Relaxed point defects in TiGeSi10N16 (Pm)

Each is one defect in a periodic cell, named by the atoms that it adds and removes. Nearby atoms may have rearranged, and its site needn't be the most stable one. Unless it was free, the lattice is the bulk crystal's, which may come from another functional.

One N vacancy (Ge4N63Si40Ti4, charge -3), loosely relaxed in r2SCAN:
111
Lattice="3.8685 5.8805 -6.6223 3.8685 -5.8805 -6.6223 -11.6719 0 -6.6357" pbc="T T T"
Ge -3.679 -0.001 -17.241
N -3.753 -0.003 -15.442
N -0.979 -0.001 -15.432
N 3.794 0.002 -15.432
Ti -5.629 0.254 -14.878
Ti -5.63 2.682 -14.879
Ti -5.615 -2.851 -14.835
Si 2.201 0.001 -14.749
Si -2.426 -2.939 -14.43
Si -2.418 0.003 -14.417
Si 5.187 0.002 -14.388
Si -2.419 2.937 -14.417
N -2.347 -1.475 -13.458
N -2.332 1.47 -13.453
N -5.184 -2.943 -12.965
N -5.133 -0.016 -12.977
N 2.342 0.002 -13.016
N -5.133 2.953 -12.978
Si -5.205 1.469 -12.165
Si -5.2 -4.412 -12.095
Si -5.182 -1.457 -12.108
Si 2.365 -1.473 -12.083
Si -5.182 4.394 -12.109
Si 2.392 1.468 -12.041
Si -2.244 -4.411 -11.73
Si -2.24 -1.472 -11.726
Si 5.368 -1.473 -11.7
Si -2.249 1.469 -11.721
Si 5.379 1.469 -11.659
Si -2.24 4.411 -11.726
N -6.692 -4.411 -11.252
N -1.413 -2.945 -11.258
N -1.417 -0.003 -11.252
N 6.214 -0.016 -11.257
N -6.676 1.469 -11.255
N -1.417 2.942 -11.252
N -6.675 -1.474 -11.248
N -6.675 4.412 -11.248
N 3.748 -1.485 -11.065
N 0.953 1.469 -11.057
N -3.824 -4.412 -11.022
N -3.816 -1.484 -11.016
N 0.959 -1.473 -11.049
N -3.829 1.468 -11.033
N 3.774 1.468 -11.021
N -3.816 4.42 -11.017
Ge -7.541 0 -10.658
Ge -7.541 2.938 -10.657
Ge -7.547 -2.941 -10.619
Si 0.16 -2.942 -10.533
Si 0.163 0.003 -10.537
Si 0.163 2.936 -10.537
Si -4.06 -4.411 -9.311
Si -4.062 -1.473 -9.314
Si 3.489 -1.454 -9.333
Si -4.07 1.469 -9.337
Si -4.062 4.411 -9.314
Si 3.694 1.468 -9.204
N 2.663 -2.947 -8.853
N 2.657 -0.001 -8.858
N 2.657 2.939 -8.857
N -7.623 -2.935 -8.819
N -4.848 -2.941 -8.81
N -0.074 -2.943 -8.809
N -7.643 0.008 -8.846
N -4.861 -0.001 -8.822
N -0.079 0.001 -8.815
N -7.643 2.934 -8.846
N -4.861 2.94 -8.822
N -0.079 2.939 -8.815
N 5.024 -1.392 -8.665
N -10.473 1.47 -8.655
N -2.479 -4.411 -8.584
N -2.483 -1.473 -8.578
N -2.488 1.469 -8.593
N -2.482 4.411 -8.578
Ti -9.482 -0.09 -8.213
Si -1.667 -2.943 -8.127
Si -1.671 0.001 -8.14
Si -1.671 2.937 -8.141
Si 1.319 -2.943 -7.765
Si -6.295 -0.002 -7.807
Si 1.325 0.005 -7.785
Si 1.325 2.935 -7.786
N 1.347 -4.411 -6.809
N -6.216 -1.465 -6.836
N 1.334 -1.467 -6.824
N -6.234 1.47 -6.842
N 1.332 1.47 -6.821
N 1.333 4.407 -6.824
N -1.527 -2.946 -6.394
N -1.54 0.002 -6.405
N -1.54 2.935 -6.405
N -9.052 -0.001 -6.342
Si -1.503 -1.471 -5.46
Si -1.501 1.468 -5.456
Si 1.5 -1.469 -5.077
Si 1.505 1.469 -5.08
N 2.345 -2.926 -4.634
N -5.282 0.003 -4.636
N 2.328 0 -4.62
N 2.328 2.938 -4.62
N -2.909 -1.469 -4.427
N -0.121 -1.459 -4.442
N -2.905 1.469 -4.421
N -0.113 1.468 -4.43
Si -3.708 0 -3.911
Si -0.379 -1.49 -2.71
Si -0.361 1.469 -2.701
N -1.205 0.004 -2.23
N 1.157 -1.55 -2.043

One N vacancy (Ge4N63Si40Ti4, charge +1), loosely relaxed in r2SCAN:
111
Lattice="3.8685 5.8805 -6.6223 3.8685 -5.8805 -6.6223 -11.6719 0 -6.6357" pbc="T T T"
Ge -3.689 -0.008 -17.281
N -1.018 -0.004 -15.466
N -3.823 0.009 -15.442
N 3.803 0.005 -15.427
N -6.585 -1.45 -15.34
Ti -5.628 0.046 -14.895
Ti -5.63 2.887 -14.898
Ti -5.552 -2.932 -14.841
Si 2.204 0.003 -14.756
Si -2.388 -2.944 -14.418
Si -2.41 -0.003 -14.414
Si 5.182 -0.002 -14.383
Si -2.409 2.944 -14.415
N -2.384 -1.47 -13.47
N -2.392 1.471 -13.473
N -5.201 -2.946 -12.981
N -5.258 0.004 -13.04
N 2.356 0.002 -13.018
N -5.259 2.931 -13.042
Si -5.187 -4.413 -12.08
Si -5.199 -1.469 -12.103
Si 2.359 -1.475 -12.089
Si -5.193 1.469 -12.11
Si 2.369 1.469 -12.067
Si -5.2 4.404 -12.104
Si -2.23 -4.411 -11.726
Si -2.233 -1.469 -11.73
Si 5.36 -1.476 -11.682
Si -2.229 1.469 -11.732
Si 5.371 1.469 -11.696
Si -2.234 4.408 -11.73
N -1.411 -2.937 -11.266
N -6.692 -1.468 -11.255
N -1.406 0.001 -11.272
N -6.683 1.469 -11.26
N -1.407 2.938 -11.272
N -6.693 4.406 -11.255
N -6.685 -4.412 -11.226
N 6.17 0.006 -11.159
N -3.832 1.468 -11.054
N -3.822 -4.412 -11.027
N -3.833 -1.452 -11.046
N 0.979 -1.471 -11.026
N 3.747 -1.475 -11.05
N 0.978 1.469 -11.027
N 3.777 1.468 -11.022
N -3.834 4.388 -11.046
Ge -7.557 -2.935 -10.659
Ge -7.56 0.004 -10.664
Ge -7.56 2.934 -10.664
Si 0.165 -2.941 -10.532
Si 0.169 0 -10.536
Si 0.168 2.939 -10.536
Si -4.062 -4.411 -9.315
Si -4.057 -1.468 -9.323
Si 3.487 -1.481 -9.343
Si -4.049 1.469 -9.327
Si 3.552 1.47 -9.301
Si -4.058 4.407 -9.324
N -7.692 -2.944 -8.82
N -4.886 -2.938 -8.843
N -0.065 -2.945 -8.805
N 2.695 -2.939 -8.817
N -7.632 0 -8.838
N -4.856 0.002 -8.833
N -0.046 -0.006 -8.808
N 2.747 0.007 -8.773
N -7.631 2.943 -8.838
N -4.857 2.936 -8.834
N -0.047 2.947 -8.808
N 2.745 2.932 -8.773
N -10.453 -1.494 -8.718
N -10.465 1.469 -8.671
N -2.491 -4.411 -8.582
N -2.479 -1.475 -8.597
N -2.465 1.469 -8.616
N -2.48 4.414 -8.598
Ti -9.423 -0.01 -8.219
Si -1.664 -2.945 -8.133
Si -1.655 -0.003 -8.145
Si -1.656 2.941 -8.144
Si 1.314 -2.94 -7.76
Si -6.257 0.004 -7.796
Si 1.326 0.003 -7.747
Si 1.324 2.937 -7.747
N 1.371 -4.411 -6.804
N -6.252 -1.47 -6.848
N 1.369 -1.475 -6.801
N -6.238 1.47 -6.843
N 1.36 1.47 -6.8
N 1.368 4.415 -6.8
N -1.513 -2.946 -6.395
N -9.07 0 -6.359
N -1.526 -0.001 -6.409
N -1.526 2.938 -6.408
Si -1.508 -1.469 -5.466
Si -1.508 1.468 -5.464
Si 1.491 -1.467 -5.061
Si 1.494 1.469 -5.062
N -5.279 -0.004 -4.644
N 2.32 -0.001 -4.588
N 2.32 2.939 -4.588
N 2.301 -2.948 -4.536
N -2.889 -1.472 -4.404
N -0.121 -1.47 -4.427
N -2.897 1.469 -4.411
N -0.118 1.468 -4.423
Si -3.704 -0.001 -3.909
Si -0.382 -1.462 -2.72
Si -0.375 1.469 -2.711
N -1.174 -0.003 -2.195

One N vacancy (Ge4N63Si40Ti4, charge -1, atomic moments summing to 1.6 μB), loosely relaxed in r2SCAN:
111
Lattice="3.8685 5.8805 -6.6223 3.8685 -5.8805 -6.6223 -11.6719 0 -6.6357" pbc="T T T"
Ge -3.677 -0.003 -17.268
N -3.78 0.004 -15.45
N -0.999 -0.001 -15.453
N 3.797 0.002 -15.43
Ti -5.62 0.193 -14.884
Ti -5.62 2.745 -14.884
Ti -5.584 -2.885 -14.845
Si 2.201 0.002 -14.752
Si -2.409 -2.94 -14.423
Si -2.414 0.001 -14.42
Si 5.185 -0.001 -14.389
Si -2.414 2.939 -14.42
N -2.367 -1.471 -13.466
N -2.36 1.47 -13.463
N -5.189 -2.939 -12.984
N -5.193 0.005 -12.999
N 2.347 0.002 -13.017
N -5.193 2.931 -12.999
Si -5.189 -4.412 -12.099
Si -5.189 -1.458 -12.11
Si 2.364 -1.473 -12.082
Si -5.19 1.468 -12.111
Si 2.378 1.468 -12.054
Si -5.189 4.394 -12.11
Si -2.235 -4.411 -11.73
Si -2.236 -1.47 -11.729
Si 5.362 -1.47 -11.688
Si -2.236 1.469 -11.727
Si 5.372 1.469 -11.693
Si -2.236 4.409 -11.729
N -6.685 -4.412 -11.256
N -1.412 -2.941 -11.264
N -6.682 -1.47 -11.255
N -1.412 -0.002 -11.261
N -6.684 1.469 -11.253
N -1.412 2.941 -11.26
N -6.682 4.407 -11.255
N 6.194 0.001 -11.208
N 3.748 -1.478 -11.052
N -3.824 -4.412 -11.031
N -3.825 -1.469 -11.033
N 0.968 -1.472 -11.037
N -3.824 1.468 -11.032
N 0.962 1.469 -11.043
N 3.775 1.468 -11.03
N -3.825 4.405 -11.033
Ge -7.555 -0.001 -10.66
Ge -7.554 2.938 -10.66
Ge -7.546 -2.939 -10.646
Si 0.162 -2.941 -10.532
Si 0.165 0.001 -10.534
Si 0.165 2.937 -10.534
Si -4.062 -4.411 -9.318
Si -4.06 -1.472 -9.321
Si 3.492 -1.461 -9.33
Si -4.058 1.469 -9.323
Si 3.629 1.469 -9.26
Si -4.06 4.41 -9.321
N -7.649 -2.941 -8.828
N -4.867 -2.94 -8.831
N -0.072 -2.942 -8.808
N 2.681 -2.941 -8.834
N -7.641 0.003 -8.84
N -4.863 0 -8.829
N -0.067 -0.002 -8.809
N 2.691 0.004 -8.819
N -7.641 2.94 -8.84
N -4.863 2.939 -8.829
N -0.067 2.943 -8.809
N 2.691 2.934 -8.819
N 5.054 -1.409 -8.669
N -10.468 1.469 -8.662
N -2.486 -4.411 -8.587
N -2.484 -1.473 -8.587
N -2.48 1.469 -8.595
N -2.484 4.412 -8.587
Ti -9.453 -0.057 -8.223
Si -1.667 -2.944 -8.13
Si -1.664 -0.002 -8.138
Si -1.665 2.94 -8.138
Si 1.317 -2.94 -7.767
Si -6.277 0 -7.8
Si 1.324 0.003 -7.767
Si 1.324 2.936 -7.767
N 1.358 -4.411 -6.814
N -6.235 -1.469 -6.843
N 1.352 -1.473 -6.81
N -6.238 1.47 -6.844
N 1.346 1.47 -6.81
N 1.352 4.412 -6.811
N -1.521 -2.946 -6.395
N -9.058 -0.005 -6.361
N -1.532 -0.001 -6.403
N -1.533 2.937 -6.403
Si -1.505 -1.471 -5.46
Si -1.505 1.468 -5.458
Si 1.494 -1.472 -5.066
Si 1.496 1.469 -5.071
N 2.325 -2.944 -4.586
N -5.281 -0.001 -4.642
N 2.321 -0.002 -4.599
N 2.321 2.94 -4.6
N -2.901 -1.471 -4.415
N -0.121 -1.467 -4.43
N -2.902 1.469 -4.415
N -0.116 1.468 -4.424
Si -3.707 -0.001 -3.91
Si -0.377 -1.482 -2.707
Si -0.37 1.469 -2.704
N -1.187 -0.001 -2.212
N 1.186 -1.534 -2.047

One N vacancy (Ge4N63Si40Ti4, charge -2, atomic moments summing to 0.7 μB), loosely relaxed in r2SCAN:
111
Lattice="3.8685 5.8805 -6.6223 3.8685 -5.8805 -6.6223 -11.6719 0 -6.6357" pbc="T T T"
Ge -3.678 -0.001 -17.256
N -3.76 0.001 -15.448
N -0.986 -0.001 -15.443
N 3.794 0.001 -15.433
Ti -5.608 -2.857 -14.843
Si 2.201 0.001 -14.753
Ti -5.602 0.213 -14.845
Ti -5.602 2.725 -14.845
Si -2.421 -2.939 -14.428
Si -2.411 0.002 -14.419
Si 5.185 -0.001 -14.393
Si -2.411 2.938 -14.419
N -2.356 -1.473 -13.462
N -2.343 1.47 -13.457
N -5.188 -2.942 -12.975
N -5.154 -0.01 -12.973
N 2.342 0.002 -13.019
N -5.154 2.947 -12.973
Si -5.194 -4.412 -12.1
Si -5.184 -1.466 -12.103
Si 2.364 -1.472 -12.084
Si -5.191 1.469 -12.129
Si 2.382 1.468 -12.052
Si -5.184 4.403 -12.103
Si -2.24 -4.411 -11.732
Si -2.237 -1.472 -11.728
Si 5.365 -1.469 -11.693
Si -2.24 1.469 -11.723
Si 5.375 1.469 -11.692
Si -2.237 4.411 -11.728
N -6.687 -4.411 -11.255
N -1.412 -2.944 -11.263
N -6.68 -1.473 -11.254
N -1.414 -0.004 -11.256
N -6.685 1.469 -11.264
N -1.414 2.942 -11.256
N -6.68 4.411 -11.254
N 6.204 -0.001 -11.233
N 3.746 -1.48 -11.061
N 0.957 1.469 -11.052
N -3.824 -4.412 -11.028
N -3.818 -1.481 -11.023
N 0.964 -1.472 -11.043
N -3.824 1.468 -11.029
N 3.775 1.468 -11.037
N -3.818 4.417 -11.023
Ge -7.548 0 -10.657
Ge -7.548 2.939 -10.657
Ge -7.546 -2.94 -10.634
Si 0.161 -2.941 -10.534
Si 0.165 0.002 -10.534
Si 0.165 2.936 -10.535
Si -4.059 -4.412 -9.317
Si -4.06 -1.472 -9.316
Si 3.484 -1.455 -9.334
Si -4.064 1.469 -9.326
Si -4.06 4.41 -9.316
Si 3.658 1.469 -9.247
N -7.63 -2.939 -8.825
N -4.855 -2.942 -8.821
N -0.075 -2.941 -8.811
N 2.668 -2.944 -8.849
N -7.644 0.004 -8.844
N -4.864 -0.001 -8.827
N -0.074 0 -8.811
N 2.668 0.005 -8.843
N -7.644 2.937 -8.844
N -4.864 2.939 -8.827
N -0.074 2.941 -8.812
N 2.668 2.933 -8.842
N 5.026 -1.397 -8.666
N -10.47 1.47 -8.654
N -2.481 -4.412 -8.588
N -2.483 -1.472 -8.582
N -2.485 1.469 -8.591
N -2.483 4.41 -8.582
Ti -9.477 -0.085 -8.221
Si -1.668 -2.943 -8.13
Si -1.668 0 -8.138
Si -1.668 2.938 -8.138
Si 1.316 -2.94 -7.77
Si -6.289 -0.001 -7.805
Si 1.324 0.005 -7.776
Si 1.323 2.934 -7.776
N 1.353 -4.411 -6.819
N -6.225 -1.468 -6.84
N 1.345 -1.47 -6.818
N -6.237 1.47 -6.845
N 1.341 1.47 -6.813
N 1.345 4.41 -6.818
N -1.527 -2.946 -6.397
N -9.056 -0.002 -6.353
N -1.536 0.001 -6.404
N -1.536 2.935 -6.404
Si -1.505 -1.472 -5.462
Si -1.502 1.468 -5.456
Si 1.496 -1.474 -5.07
Si 1.5 1.469 -5.073
N 2.334 -2.941 -4.61
N -5.281 0.002 -4.641
N 2.324 -0.002 -4.607
N 2.324 2.941 -4.607
N -2.905 -1.471 -4.421
N -0.122 -1.465 -4.438
N -2.904 1.469 -4.42
N -0.113 1.468 -4.426
Si -3.707 -0.001 -3.912
Si -0.384 -1.488 -2.712
Si -0.365 1.469 -2.702
N -1.201 0.002 -2.226
N 1.158 -1.545 -2.043

One Ti vacancy (Ge4N64Si40Ti3, charge -4), loosely relaxed in r2SCAN:
111
Lattice="3.8685 5.8805 -6.6223 3.8685 -5.8805 -6.6223 -11.6719 0 -6.6357" pbc="T T T"
Ge -3.732 0.001 -17.139
N 3.807 0.001 -15.45
N -3.806 0.018 -15.406
N -0.966 0 -15.387
Ti -5.589 -2.748 -14.81
Si 2.208 -0.001 -14.775
Ti -5.585 2.744 -14.811
Si -2.429 -2.925 -14.415
Si -2.504 0.003 -14.425
Si 5.202 -0.001 -14.402
Si -2.428 2.93 -14.415
N -2.343 -1.478 -13.443
N -2.341 1.483 -13.442
N 2.323 -0.001 -13.044
N -5.18 -2.926 -12.93
N -5.077 0 -12.932
N -5.18 2.924 -12.929
Si -5.218 -4.395 -12.075
Si 2.366 -1.469 -12.093
Si -5.182 -1.405 -12.115
Si -5.181 1.403 -12.114
Si 2.366 1.467 -12.092
Si -5.218 4.393 -12.075
Si -2.261 -4.409 -11.72
Si -2.258 -1.472 -11.723
Si 5.375 -1.459 -11.695
Si -2.257 1.474 -11.722
Si 5.376 1.457 -11.696
Si -2.261 4.411 -11.719
N -6.714 -4.434 -11.26
N -1.418 -2.949 -11.256
N -1.426 0.001 -11.251
N 6.221 -0.001 -11.334
N -1.418 2.951 -11.254
N -6.712 4.433 -11.255
N -6.676 -1.475 -11.225
N -6.675 1.474 -11.223
N 0.949 -1.471 -11.071
N 3.742 -1.471 -11.083
N 0.95 1.471 -11.071
N 3.742 1.467 -11.084
N -3.835 -4.424 -11.005
N -3.811 -1.509 -10.989
N -3.81 1.508 -10.988
N -3.834 4.423 -11.004
Ge -7.536 -0.001 -10.657
Ge -7.542 -2.952 -10.648
Ge -7.542 2.952 -10.648
Si 0.157 -2.94 -10.549
Si 0.151 0 -10.549
Si 0.157 2.941 -10.549
Si -4.071 -4.421 -9.293
Si -4.065 -1.477 -9.31
Si 3.534 -1.456 -9.336
Si -4.065 1.477 -9.309
Si 3.532 1.452 -9.336
Si -4.071 4.421 -9.292
N 2.65 -2.945 -8.879
N 2.631 -0.002 -8.898
N 2.651 2.943 -8.879
N -7.63 -2.908 -8.839
N -4.85 -2.943 -8.79
N -0.077 -2.931 -8.827
N -7.648 0.006 -8.83
N -4.86 0 -8.803
N -0.083 0.001 -8.824
N -7.632 2.925 -8.839
N -4.85 2.943 -8.789
N -0.076 2.932 -8.827
N 5.044 -1.457 -8.715
N 5.043 1.454 -8.719
N -2.467 -4.406 -8.596
N -10.46 -1.51 -8.635
N -2.486 -1.465 -8.566
N -10.459 1.504 -8.635
N -2.485 1.465 -8.566
N -2.467 4.406 -8.596
Ti -9.451 -0.003 -8.182
Si -1.667 -2.935 -8.144
Si -1.668 0 -8.135
Si -1.666 2.935 -8.144
Si 1.319 -2.942 -7.791
Si -6.292 0.002 -7.791
Si 1.32 0 -7.799
Si 1.319 2.941 -7.791
N 1.327 -4.405 -6.841
N -6.237 -1.466 -6.831
N 1.333 -1.467 -6.838
N -6.237 1.471 -6.831
N 1.334 1.467 -6.838
N 1.327 4.404 -6.839
N -1.53 -2.937 -6.41
N -1.513 -0.001 -6.398
N -1.53 2.935 -6.41
N -9.039 -0.001 -6.334
Si -1.485 -1.473 -5.454
Si -1.485 1.471 -5.454
Si 1.518 -1.476 -5.092
Si 1.517 1.474 -5.091
N 2.343 -2.941 -4.662
N 2.343 2.939 -4.661
N -5.289 0.001 -4.635
N 2.335 -0.001 -4.635
N -2.903 -1.468 -4.437
N -0.098 -1.473 -4.429
N -2.903 1.468 -4.437
N -0.098 1.469 -4.429
Si -3.709 0 -3.928
Si -0.334 -1.491 -2.692
Si -0.334 1.489 -2.693
N -1.169 0 -2.224

One Ti vacancy (Ge4N64Si40Ti3, charge -3, atomic moments summing to 0.7 μB), loosely relaxed in r2SCAN:
111
Lattice="3.8685 5.8805 -6.6223 3.8685 -5.8805 -6.6223 -11.6719 0 -6.6357" pbc="T T T"
Ge -3.733 -0.002 -17.22
N -3.756 -2.794 -15.469
N 3.805 0 -15.451
N -3.745 2.812 -15.469
N -0.981 0.001 -15.408
N -3.798 0.089 -15.404
Ti -5.612 -2.76 -14.812
Si 2.21 0 -14.771
Ti -5.608 2.747 -14.814
Si -2.417 -2.917 -14.418
Si -2.433 0.012 -14.371
Si 5.198 -0.002 -14.403
Si -2.408 2.925 -14.413
N -2.342 -1.473 -13.442
N -2.328 1.488 -13.431
N 2.329 -0.001 -13.04
N -5.188 -2.928 -12.932
N -5.06 -0.004 -12.938
N -5.188 2.921 -12.933
Si -5.205 -4.4 -12.086
Si 2.366 -1.469 -12.089
Si -5.178 -1.409 -12.115
Si -5.177 1.401 -12.115
Si 2.365 1.467 -12.09
Si -5.206 4.392 -12.084
Si -2.255 -4.406 -11.729
Si -2.254 -1.468 -11.708
Si 5.365 -1.466 -11.698
Si -2.252 1.475 -11.701
Si 5.365 1.46 -11.696
Si -2.255 4.411 -11.725
N -6.704 -4.436 -11.259
N -1.414 -2.947 -11.267
N 6.213 -0.004 -11.32
N -1.415 2.953 -11.257
N -6.705 4.429 -11.252
N -6.673 -1.475 -11.216
N -1.423 0.001 -11.242
N -6.671 1.47 -11.212
N 0.951 -1.47 -11.067
N 3.743 -1.471 -11.074
N 0.951 1.471 -11.066
N 3.742 1.465 -11.074
N -3.83 -4.427 -11.013
N -3.811 -1.514 -10.99
N -3.811 1.509 -10.988
N -3.831 4.424 -11.011
Ge -7.545 -2.952 -10.665
Ge -7.549 -0.003 -10.666
Ge -7.55 2.945 -10.662
Si 0.161 -2.941 -10.548
Si 0.159 0 -10.54
Si 0.162 2.943 -10.545
Si -4.063 -4.415 -9.304
Si -4.059 -1.474 -9.308
Si 3.531 -1.454 -9.327
Si -4.061 1.475 -9.307
Si 3.525 1.451 -9.328
Si -4.065 4.415 -9.301
N 2.653 -2.944 -8.874
N 2.631 -0.003 -8.893
N 2.648 2.941 -8.876
N -4.845 -2.941 -8.793
N -0.078 -2.934 -8.826
N -7.658 0 -8.836
N -4.861 0 -8.805
N -0.081 0.001 -8.818
N -4.85 2.943 -8.793
N -0.078 2.935 -8.824
N 5.042 -1.448 -8.687
N 5.033 1.446 -8.683
N -2.472 -4.41 -8.596
N -10.466 -1.511 -8.639
N -2.484 -1.466 -8.568
N -10.467 1.501 -8.642
N -2.485 1.467 -8.567
N -2.473 4.41 -8.595
Ti -9.468 -0.005 -8.187
Si -1.667 -2.937 -8.142
Si -1.667 0 -8.133
Si -1.667 2.937 -8.141
Si 1.317 -2.943 -7.789
Si -6.292 0.002 -7.801
Si 1.319 -0.002 -7.793
Si 1.316 2.94 -7.788
N 1.331 -4.408 -6.836
N -6.25 -1.469 -6.843
N 1.337 -1.471 -6.834
N -6.254 1.476 -6.847
N 1.336 1.467 -6.834
N 1.33 4.405 -6.836
N -1.529 -2.939 -6.409
N -1.515 -0.001 -6.399
N -1.529 2.937 -6.408
N -9.042 -0.005 -6.341
Si -1.489 -1.473 -5.456
Si -1.49 1.471 -5.457
Si 1.51 -1.477 -5.09
Si 1.508 1.47 -5.091
N -5.286 0.003 -4.654
N 2.339 -2.943 -4.647
N 2.329 -0.003 -4.629
N 2.337 2.936 -4.649
N -2.902 -1.467 -4.435
N -0.102 -1.475 -4.43
N -2.903 1.469 -4.435
N -0.102 1.469 -4.43
Si -3.708 0.001 -3.93
Si -0.347 -1.492 -2.698
Si -0.347 1.486 -2.699
N -1.172 -0.002 -2.223

One Si vacancy (Ge4N64Si39Ti4, charge -4), loosely relaxed in r2SCAN:
111
Lattice="3.8685 5.8805 -6.6223 3.8685 -5.8805 -6.6223 -11.6719 0 -6.6357" pbc="T T T"
Ge -3.679 0.002 -17.205
N -0.955 0 -15.579
N -3.991 0.033 -15.483
N 3.793 -0.001 -15.446
Ti -5.546 -2.929 -14.828
Ti -5.594 -0.005 -14.801
Si 2.172 -0.001 -14.782
Ti -5.542 2.914 -14.83
Si -2.391 -2.884 -14.371
Si 5.173 -0.003 -14.409
Si -2.391 2.892 -14.372
N -2.49 -1.636 -13.349
N -2.491 1.645 -13.349
N -5.229 -2.943 -12.971
N 2.346 -0.002 -13.036
N -5.233 2.942 -12.97
N -5.221 0 -12.92
Si -5.182 -4.406 -12.069
Si -5.125 -1.463 -12.079
Si 2.359 -1.47 -12.094
Si -5.126 1.462 -12.078
Si 2.359 1.466 -12.094
Si -5.183 4.403 -12.068
Si -2.238 -4.388 -11.751
Si -2.249 -1.484 -11.761
Si -2.25 1.487 -11.761
Si -2.238 4.389 -11.751
Si 5.38 -1.463 -11.72
Si 5.38 1.456 -11.719
N -6.706 -4.42 -11.279
N -6.668 -1.483 -11.253
N 6.201 -0.004 -11.349
N -6.705 4.42 -11.273
N -1.4 -2.962 -11.191
N -1.424 0.001 -11.235
N -6.667 1.483 -11.249
N -1.4 2.963 -11.191
N -3.809 -4.356 -11.052
N 3.753 -1.477 -11.073
N 3.753 1.468 -11.071
N -3.809 4.354 -11.052
N -3.815 -1.466 -10.972
N 0.979 -1.472 -11.035
N -3.815 1.465 -10.972
N 0.98 1.469 -11.034
Ge -7.507 -0.001 -10.662
Ge -7.532 -2.948 -10.644
Si 0.134 -0.001 -10.555
Ge -7.534 2.948 -10.644
Si 0.16 -2.943 -10.531
Si 0.16 2.942 -10.531
Si 3.496 -1.48 -9.356
Si 3.494 1.47 -9.354
Si -4.094 -4.465 -9.31
Si -4.069 -1.486 -9.291
Si -4.069 1.485 -9.291
Si -4.095 4.464 -9.31
N 2.676 -2.951 -8.854
N 2.677 -0.006 -8.858
N 2.673 2.943 -8.856
N -7.639 -2.877 -8.836
N -4.86 -2.945 -8.822
N -0.056 -2.924 -8.805
N -7.628 0.009 -8.84
N -4.846 0 -8.809
N -0.063 -0.001 -8.814
N -7.642 2.903 -8.834
N -4.86 2.945 -8.822
N -0.057 2.921 -8.805
N -10.472 -1.47 -8.669
N 5.036 -1.516 -8.686
N -10.472 1.455 -8.671
N 5.028 1.503 -8.676
N -2.468 -4.397 -8.588
N -2.48 -1.468 -8.555
N -2.48 1.465 -8.555
N -2.469 4.394 -8.588
Ti -9.408 -0.006 -8.196
Si -1.667 -2.942 -8.148
Si -1.665 -0.001 -8.142
Si -1.668 2.94 -8.148
Si 1.318 -2.94 -7.779
Si -6.246 0.003 -7.785
Si 1.319 -0.003 -7.784
Si 1.317 2.934 -7.78
N -6.212 -1.44 -6.856
N -6.214 1.446 -6.857
N 1.338 -4.406 -6.843
N 1.367 -1.469 -6.825
N 1.366 1.463 -6.826
N 1.338 4.4 -6.843
N -1.511 -2.939 -6.402
N -1.501 -0.003 -6.398
N -1.511 2.933 -6.402
N -9.055 -0.002 -6.345
Si -1.494 -1.473 -5.458
Si -1.494 1.468 -5.458
Si 1.523 -1.475 -5.079
Si 1.523 1.468 -5.081
N 2.336 -2.948 -4.638
N -5.282 0.001 -4.649
N 2.349 -0.003 -4.624
N 2.336 2.941 -4.641
N -2.882 -1.467 -4.411
N -0.096 -1.471 -4.43
N -2.882 1.465 -4.41
N -0.097 1.463 -4.431
Si -3.725 -0.001 -3.929
Si -0.359 -1.474 -2.71
Si -0.36 1.464 -2.711
N -1.183 -0.004 -2.218
